Relaxed structures from a DFT study of these cases:
- MoCl5 adsorbed on a full inhibitor layer of acetylacetone (enol) (bound by Hacac → C5H7O2* + H*; 2.6 per nm²) on bare C54-TiSi2(001)
- the reaction MoCl5 → MoCl4* + Cl* at a full inhibitor layer of acetylacetone (enol) (bound by Hacac → C5H7O2* + H*; 2.6 per nm²) on bare C54-TiSi2(001)
- MoCl5 adsorbed on a full inhibitor layer of acetylacetone (enol) (bound by Hacac → C5H7O2* + H*; 2.6 per nm²), less one molecule per cell, on bare C54-TiSi2(001)
- the reaction MoCl5 → MoCl4* + Cl* at a full inhibitor layer of acetylacetone (enol) (bound by Hacac → C5H7O2* + H*; 2.6 per nm²), less one molecule per cell, on bare C54-TiSi2(001)

They can include metastable forms and reference structures, such as a clean host or a free molecule. Learned potentials proposed many of the starting structures, and made any amorphous part.

A slab (C15Cl5H24MoO6Si64Ti32, net moment 1.1 μB), relaxed in r2SCAN+rVV10 with the first 48 atoms held:
147
Lattice="12.5473 0 0 -1.763 12.492 0 0 0 25" pbc="T T F"
Si 4.962 0.254 6
Ti 2.242 0.781 6
Si 12.07 1.307 6
Si 9.447 1.816 6
Ti 6.727 2.342 6
Si 4.008 2.869 6
Si 1.384 3.377 6
Ti 11.212 3.904 6
Si 8.493 4.43 6
Si 5.869 4.939 6
Ti 3.15 5.465 6
Si 0.43 5.992 6
Si 10.354 6.5 6
Ti 7.634 7.027 6
Si 4.915 7.553 6
Si 2.292 8.062 6
Ti -0.428 8.588 6
Si 9.4 9.115 6
Si 6.776 9.623 6
Ti 4.057 10.15 6
Si 1.338 10.676 6
Si -1.286 11.184 6
Ti 8.542 11.711 6
Si 5.822 12.238 6
Ti 0 0 8.127
Si 9.828 0.527 8.127
Si 7.204 1.035 8.127
Ti 4.485 1.562 8.127
Si 1.765 2.088 8.127
Si 11.689 2.596 8.127
Ti 8.97 3.123 8.127
Si 6.25 3.65 8.127
Si 3.627 4.158 8.127
Ti 0.907 4.684 8.127
Si 10.735 5.211 8.127
Si 8.112 5.719 8.127
Ti 5.392 6.246 8.127
Si 2.673 6.773 8.127
Si 0.049 7.281 8.127
Ti 9.877 7.808 8.127
Si 7.158 8.334 8.127
Si 4.534 8.842 8.127
Ti 1.815 9.369 8.127
Si -0.905 9.896 8.127
Si 9.019 10.404 8.127
Ti 6.299 10.931 8.127
Si 3.58 11.457 8.127
Si 0.956 11.965 8.127
Si 3.605 0.473 10.225
Si 5.367 2.677 10.225
Si 1.814 5.76 10.219
Ti 3.595 7.824 10.234
Si 5.412 9.832 10.246
Ti 6.294 0.004 10.328
Si 0.926 1.002 10.303
Ti 10.752 1.551 10.29
Si 8.057 2.094 10.302
Ti 2.682 3.13 10.32
Si -0.019 3.62 10.276
Si 9.875 4.175 10.299
Ti 7.174 4.704 10.271
Si 4.464 5.228 10.29
Si 8.945 6.769 10.339
Si 6.344 7.292 10.268
Si 0.879 8.345 10.275
Si 10.789 8.883 10.258
Ti 8.092 9.377 10.271
Si 2.774 10.404 10.272
Ti 0.044 10.906 10.314
Si 9.843 11.445 10.297
Si 7.24 11.938 10.333
Ti -0.87 6.224 10.352
Si 5.733 1.535 12.25
Si 3.14 1.592 12.257
Si 10.278 2.95 12.349
Si 2.122 4.626 12.269
Si 4.083 6.509 12.319
Si 11.192 7.733 12.291
Si 3.09 9.183 12.33
Si 5.119 10.991 12.278
Si 7.655 3.351 12.356
Si 6.692 5.977 12.402
Si 8.51 8.104 12.431
Si -0.546 12.213 12.353
Si 11.104 0.259 12.474
Si -0.39 4.813 12.479
Ti 1.376 7.062 12.457
Ti 2.43 11.769 12.504
Ti 8.383 0.765 12.579
Ti 0.438 2.292 12.553
Ti 4.887 3.941 12.558
Ti 9.454 5.54 12.628
Ti 5.87 8.534 12.572
Si 0.547 9.615 12.563
Ti 10.228 10.13 12.566
Si 7.631 10.569 12.596
H 11.663 1.221 13.639
H 6.173 5.018 13.602
H 0.557 10.072 14.003
O 11.49 5.335 14.083
O 7.379 0.858 14.284
O 1.286 2.514 14.328
O 4.014 3.65 14.311
O 2.962 11.959 14.342
O 1.235 6.951 14.381
Mo 8.123 9.118 14.716
Cl 8.803 6.545 14.832
Cl 5.776 8.385 14.937
Cl 10.442 9.897 14.922
C 11.797 4.993 15.325
Cl 7.52 11.362 15.3
H 10.654 3.216 15.354
C 7.062 1.029 15.504
C 1.645 2.225 15.518
C 1.312 6.394 15.518
C 3.874 3.443 15.564
C 3.116 12.226 15.586
H 0.698 0.339 15.722
H 8.181 2.802 15.8
H 3.379 6.776 15.783
C 10.832 4.088 15.994
C 0.376 5.449 15.978
C 5.917 0.497 16.12
C 2.804 2.732 16.129
H 5.923 3.576 16.1
H 9.874 4.603 16.103
H 1.081 11.844 16.081
C 0.746 1.29 16.266
H 8.982 1.327 16.337
H 12.27 1.673 16.27
C 8.021 1.848 16.311
H 5.033 5.064 16.303
C 4.966 3.98 16.435
C 2.461 6.808 16.376
H 2.193 10.554 16.489
C 2.074 11.642 16.486
H 2.328 7.851 16.677
H 11.18 3.771 16.975
H 0.53 5.072 16.98
Cl 8.241 8.754 17.104
H 5.851 0.673 17.185
H 2.902 2.517 17.186
H 1.076 1.105 17.286
H 7.677 2.026 17.328
H 2.563 6.191 17.266
H 4.819 3.751 17.489
H 2.147 12.009 17.508

A slab (C15H24O6Si64Ti32), relaxed in r2SCAN+rVV10 with the first 48 atoms held:
141
Lattice="12.5473 0 0 -1.763 12.492 0 0 0 25" pbc="T T F"
Si 4.962 0.254 6
Ti 2.242 0.781 6
Si 12.07 1.307 6
Si 9.447 1.816 6
Ti 6.727 2.342 6
Si 4.008 2.869 6
Si 1.384 3.377 6
Ti 11.212 3.904 6
Si 8.493 4.43 6
Si 5.869 4.939 6
Ti 3.15 5.465 6
Si 0.43 5.992 6
Si 10.354 6.5 6
Ti 7.634 7.027 6
Si 4.915 7.553 6
Si 2.292 8.062 6
Ti -0.428 8.588 6
Si 9.4 9.115 6
Si 6.776 9.623 6
Ti 4.057 10.15 6
Si 1.338 10.676 6
Si -1.286 11.184 6
Ti 8.542 11.711 6
Si 5.822 12.238 6
Ti 0 0 8.127
Si 9.828 0.527 8.127
Si 7.204 1.035 8.127
Ti 4.485 1.562 8.127
Si 1.765 2.088 8.127
Si 11.689 2.596 8.127
Ti 8.97 3.123 8.127
Si 6.25 3.65 8.127
Si 3.627 4.158 8.127
Ti 0.907 4.684 8.127
Si 10.735 5.211 8.127
Si 8.112 5.719 8.127
Ti 5.392 6.246 8.127
Si 2.673 6.773 8.127
Si 0.049 7.281 8.127
Ti 9.877 7.808 8.127
Si 7.158 8.334 8.127
Si 4.534 8.842 8.127
Ti 1.815 9.369 8.127
Si -0.905 9.896 8.127
Si 9.019 10.404 8.127
Ti 6.299 10.931 8.127
Si 3.58 11.457 8.127
Si 0.956 11.965 8.127
Si 3.613 0.461 10.23
Si 5.375 2.667 10.236
Si 0.018 3.588 10.242
Si 1.788 5.785 10.223
Ti 3.593 7.811 10.242
Si 10.768 8.914 10.216
Si 5.403 9.825 10.212
Si 0.939 1.015 10.305
Ti 10.753 1.556 10.304
Si 8.061 2.093 10.284
Ti 2.703 3.129 10.317
Si 9.868 4.166 10.28
Ti 7.175 4.696 10.301
Si 4.445 5.261 10.343
Ti 11.641 6.256 10.338
Si 8.927 6.788 10.328
Si 6.332 7.278 10.26
Si 0.88 8.338 10.299
Ti 8.092 9.369 10.266
Si 2.766 10.367 10.317
Ti 0.035 10.918 10.329
Si 9.85 11.482 10.264
Si 7.231 11.945 10.334
Ti 4.53 12.487 10.334
Si 2.235 4.66 12.249
Si 5.74 1.513 12.263
Si 3.163 1.587 12.257
Si 10.256 2.947 12.346
Si -0.346 4.748 12.268
Si 11.18 7.841 12.269
Si 5.055 10.93 12.256
Si 7.687 3.315 12.364
Ti 5.836 8.532 12.401
Si 3.084 9.044 12.438
Ti 10.262 10.208 12.387
Si -0.543 12.256 12.375
Si 11.206 0.322 12.518
Ti 8.415 0.758 12.528
Ti 9.513 5.492 12.527
Si 6.659 5.977 12.458
Si 4.027 6.649 12.462
Ti 1.245 6.995 12.524
Si 8.562 8.118 12.46
Si 7.602 10.581 12.461
Ti 2.434 11.761 12.503
Ti 0.512 2.361 12.557
Ti 4.884 3.891 12.552
Si 0.51 9.621 12.581
H 6.162 5.031 13.648
H 11.632 1.237 13.738
H 0.277 9.996 14.044
O 7.774 0.41 14.333
O 4.076 3.565 14.333
O 10.211 5.698 14.336
O 0.558 6.712 14.343
O 3.086 11.892 14.33
O 1.305 2.6 14.353
C 4.024 3.14 15.533
C 10.596 5.373 15.513
C 0.459 6.239 15.521
C 5.886 12.433 15.519
C 1.592 2.425 15.583
C 3.412 11.762 15.558
H 6.011 2.458 15.792
H 9.294 3.724 15.783
H 2.479 5.709 15.848
H 7.805 11.618 15.864
H 0.188 0.907 16.066
C 2.857 2.658 16.147
C -0.689 5.628 16.062
H 1.826 10.439 16.064
C 4.696 11.965 16.092
H 9.453 0.841 16.217
H 5.771 4.146 16.213
H 12.155 2.543 16.329
C 5.321 3.153 16.284
C 9.57 4.637 16.323
C 1.711 6.316 16.342
H 2.081 7.344 16.346
C 7.159 12.382 16.31
C 0.481 1.894 16.439
H 8.662 5.242 16.39
H 1.518 12.125 16.439
C 2.288 11.348 16.461
H -0.568 5.282 17.081
H 4.783 11.702 17.138
H 2.952 2.407 17.195
H 5.21 2.866 17.328
H 9.916 4.383 17.322
H 1.575 5.963 17.362
H 6.995 12.142 17.359
H 0.757 1.82 17.49
H 2.608 11.185 17.487

A slab (C15Cl5H24MoO6Si64Ti32), relaxed in r2SCAN+rVV10 with the first 48 atoms held:
147
Lattice="12.5473 0 0 -1.763 12.492 0 0 0 25" pbc="T T F"
Si 4.962 0.254 6
Ti 2.242 0.781 6
Si 12.07 1.307 6
Si 9.447 1.816 6
Ti 6.727 2.342 6
Si 4.008 2.869 6
Si 1.384 3.377 6
Ti 11.212 3.904 6
Si 8.493 4.43 6
Si 5.869 4.939 6
Ti 3.15 5.465 6
Si 0.43 5.992 6
Si 10.354 6.5 6
Ti 7.634 7.027 6
Si 4.915 7.553 6
Si 2.292 8.062 6
Ti -0.428 8.588 6
Si 9.4 9.115 6
Si 6.776 9.623 6
Ti 4.057 10.15 6
Si 1.338 10.676 6
Si -1.286 11.184 6
Ti 8.542 11.711 6
Si 5.822 12.238 6
Ti 0 0 8.127
Si 9.828 0.527 8.127
Si 7.204 1.035 8.127
Ti 4.485 1.562 8.127
Si 1.765 2.088 8.127
Si 11.689 2.596 8.127
Ti 8.97 3.123 8.127
Si 6.25 3.65 8.127
Si 3.627 4.158 8.127
Ti 0.907 4.684 8.127
Si 10.735 5.211 8.127
Si 8.112 5.719 8.127
Ti 5.392 6.246 8.127
Si 2.673 6.773 8.127
Si 0.049 7.281 8.127
Ti 9.877 7.808 8.127
Si 7.158 8.334 8.127
Si 4.534 8.842 8.127
Ti 1.815 9.369 8.127
Si -0.905 9.896 8.127
Si 9.019 10.404 8.127
Ti 6.299 10.931 8.127
Si 3.58 11.457 8.127
Si 0.956 11.965 8.127
Si 3.599 0.476 10.238
Si 0.027 3.59 10.231
Si 9.866 4.188 10.249
Si 1.798 5.767 10.206
Ti 3.589 7.813 10.231
Si 10.771 8.93 10.233
Si 0.937 1.025 10.256
Ti 10.751 1.563 10.303
Si 8.054 2.103 10.283
Si 5.416 2.62 10.291
Ti 2.714 3.112 10.308
Ti 7.166 4.695 10.289
Si 4.454 5.226 10.3
Ti 11.657 6.256 10.305
Si 8.94 6.755 10.256
Si 6.301 7.306 10.294
Si 0.881 8.323 10.286
Ti 8.076 9.353 10.324
Si 5.372 9.868 10.264
Si 2.76 10.384 10.281
Ti 0.064 10.902 10.321
Si 9.863 11.457 10.316
Si 7.211 11.97 10.297
Ti 6.268 0.036 10.382
Si 2.251 4.645 12.228
Si 11.154 7.781 12.241
Si 3.374 1.65 12.275
Si 10.333 3.043 12.304
Si -0.312 4.765 12.251
Si 4.051 6.521 12.34
Si 2.984 9.092 12.348
Si 4.941 10.992 12.343
Si -0.42 12.331 12.296
Si 7.726 3.34 12.358
Si 8.569 7.941 12.383
Si 7.461 10.709 12.375
Si 11.372 0.322 12.499
Ti 8.647 0.804 12.464
Ti 0.598 2.359 12.516
Ti 9.552 5.528 12.509
Si 6.737 5.973 12.453
Ti 1.254 6.969 12.505
Si 0.461 9.536 12.536
Ti 2.295 11.689 12.503
Si 5.892 1.503 12.574
Ti 4.927 3.963 12.563
Ti 5.752 8.525 12.582
Ti 10.274 10.249 12.593
H 11.898 1.472 13.544
H 6.285 5.082 13.686
H 0.261 9.874 13.993
O 6.085 0.957 14.239
O 1.439 2.712 14.276
O 10.214 5.799 14.326
O 0.564 6.824 14.315
O 4.11 3.825 14.364
Mo 8.415 11.565 14.356
O 2.257 11.65 14.44
Cl 9.065 9.144 14.512
Cl 9.392 1.37 14.715
Cl 5.687 8.407 14.861
Cl 10.768 11.586 15.052
H 6.773 3.147 15.41
C 5.731 1.296 15.451
C 1.408 3.138 15.477
C 3.685 4.236 15.499
C 10.344 6.207 15.531
C 0.23 7.009 15.535
C 2.222 12.036 15.648
H 11.885 3.503 15.736
H 4.412 6.212 15.663
H 8.293 6.628 15.873
H 1.852 8.338 15.87
C 4.728 0.635 16.131
H -0.161 1.873 16.145
C 6.533 2.352 16.121
C 2.468 3.838 16.073
H 5.583 5.008 16.124
C 11.521 6.733 16.09
H 0.573 10.747 16.078
C 0.13 2.924 16.224
C 4.524 5.258 16.195
H 7.483 1.913 16.439
H 8.817 5.042 16.436
C 9.109 6.095 16.371
C 1.326 7.545 16.406
Cl 7.294 11.173 16.408
H 2.055 6.748 16.582
C 1.389 11.243 16.601
H 6.017 2.754 16.991
H 2.283 4.199 17.076
H 11.43 7.001 17.134
H 2.029 10.478 17.053
H 4.562 0.922 17.16
H 4.238 5.401 17.236
H 0.2 3.219 17.269
H 9.241 6.501 17.371
H 0.963 7.912 17.364
H 0.999 11.867 17.405

A slab (C15H24O6Si64Ti32), relaxed in r2SCAN+rVV10 with the first 48 atoms held:
141
Lattice="12.5473 0 0 -1.763 12.492 0 0 0 25" pbc="T T F"
Si 4.962 0.254 6
Ti 2.242 0.781 6
Si 12.07 1.307 6
Si 9.447 1.816 6
Ti 6.727 2.342 6
Si 4.008 2.869 6
Si 1.384 3.377 6
Ti 11.212 3.904 6
Si 8.493 4.43 6
Si 5.869 4.939 6
Ti 3.15 5.465 6
Si 0.43 5.992 6
Si 10.354 6.5 6
Ti 7.634 7.027 6
Si 4.915 7.553 6
Si 2.292 8.062 6
Ti -0.428 8.588 6
Si 9.4 9.115 6
Si 6.776 9.623 6
Ti 4.057 10.15 6
Si 1.338 10.676 6
Si -1.286 11.184 6
Ti 8.542 11.711 6
Si 5.822 12.238 6
Ti 0 0 8.127
Si 9.828 0.527 8.127
Si 7.204 1.035 8.127
Ti 4.485 1.562 8.127
Si 1.765 2.088 8.127
Si 11.689 2.596 8.127
Ti 8.97 3.123 8.127
Si 6.25 3.65 8.127
Si 3.627 4.158 8.127
Ti 0.907 4.684 8.127
Si 10.735 5.211 8.127
Si 8.112 5.719 8.127
Ti 5.392 6.246 8.127
Si 2.673 6.773 8.127
Si 0.049 7.281 8.127
Ti 9.877 7.808 8.127
Si 7.158 8.334 8.127
Si 4.534 8.842 8.127
Ti 1.815 9.369 8.127
Si -0.905 9.896 8.127
Si 9.019 10.404 8.127
Ti 6.299 10.931 8.127
Si 3.58 11.457 8.127
Si 0.956 11.965 8.127
Si 3.615 0.461 10.234
Si 5.374 2.673 10.23
Si 0.018 3.587 10.248
Si 1.791 5.783 10.221
Ti 3.599 7.813 10.242
Si 10.769 8.91 10.21
Si 5.404 9.834 10.215
Si 0.942 1.01 10.301
Ti 10.757 1.555 10.304
Si 8.062 2.099 10.288
Ti 2.704 3.128 10.318
Si 9.874 4.163 10.281
Ti 7.176 4.697 10.294
Ti 11.648 6.25 10.333
Si 8.936 6.775 10.324
Si 6.331 7.276 10.258
Si 0.883 8.334 10.303
Ti 8.092 9.372 10.28
Si 2.764 10.365 10.311
Ti 0.037 10.913 10.327
Si 9.856 11.482 10.263
Si 7.228 11.96 10.316
Ti 4.528 12.488 10.337
Si 4.449 5.261 10.354
Si 2.256 4.666 12.248
Si 5.738 1.524 12.257
Si 3.165 1.589 12.26
Si 10.25 2.938 12.346
Si -0.33 4.751 12.273
Si 11.188 7.834 12.255
Si 5.048 10.927 12.27
Si 7.682 3.332 12.36
Si 6.673 5.979 12.448
Si 8.581 8.075 12.435
Ti 5.85 8.536 12.388
Si 3.078 9.051 12.432
Ti 10.258 10.197 12.383
Si 7.588 10.676 12.433
Si -0.547 12.247 12.373
Si 11.198 0.303 12.514
Ti 8.406 0.766 12.529
Ti 9.521 5.487 12.532
Si 4.018 6.677 12.48
Ti 1.253 6.99 12.528
Ti 2.43 11.753 12.503
Ti 0.499 2.344 12.552
Ti 4.889 3.893 12.559
Si 0.505 9.625 12.578
H 6.177 5.039 13.639
H 11.631 1.209 13.74
H 0.271 9.966 14.05
O 7.688 0.582 14.346
O 1.266 2.712 14.348
O 4.029 3.698 14.341
O 10.163 5.829 14.347
O 0.504 6.857 14.337
O 3.03 12.02 14.353
C 4.837 0.165 15.459
C 7.255 1.008 15.471
C 1.282 3.277 15.492
C 3.702 4.029 15.528
C 10.258 6.354 15.514
C 0.154 7.122 15.532
H 2.814 0.764 15.565
H 11.827 3.944 15.591
H 8.503 2.705 15.666
H 8.236 6.928 15.76
H 5.024 5.654 15.863
H 1.658 8.574 15.904
C 5.965 0.817 15.984
C 2.426 3.838 16.081
C 11.414 6.917 16.067
C 3.535 0.234 16.197
C -0.037 3.342 16.2
C 8.246 1.816 16.255
H 12.079 2.339 16.255
H 5.679 4.087 16.309
C 4.773 4.699 16.338
C 8.985 6.345 16.306
H 1.38 11.715 16.339
H 9.169 1.242 16.367
H 8.6 5.322 16.367
C 1.238 7.693 16.397
H 2.048 6.961 16.471
H 5.799 1.276 16.95
H 2.293 4.216 17.086
H 11.297 7.257 17.088
H 3.613 0.744 17.154
H 7.876 2.118 17.233
H 0.034 3.777 17.195
H 9.103 6.754 17.307
H 4.476 4.874 17.37
H 0.892 7.955 17.395
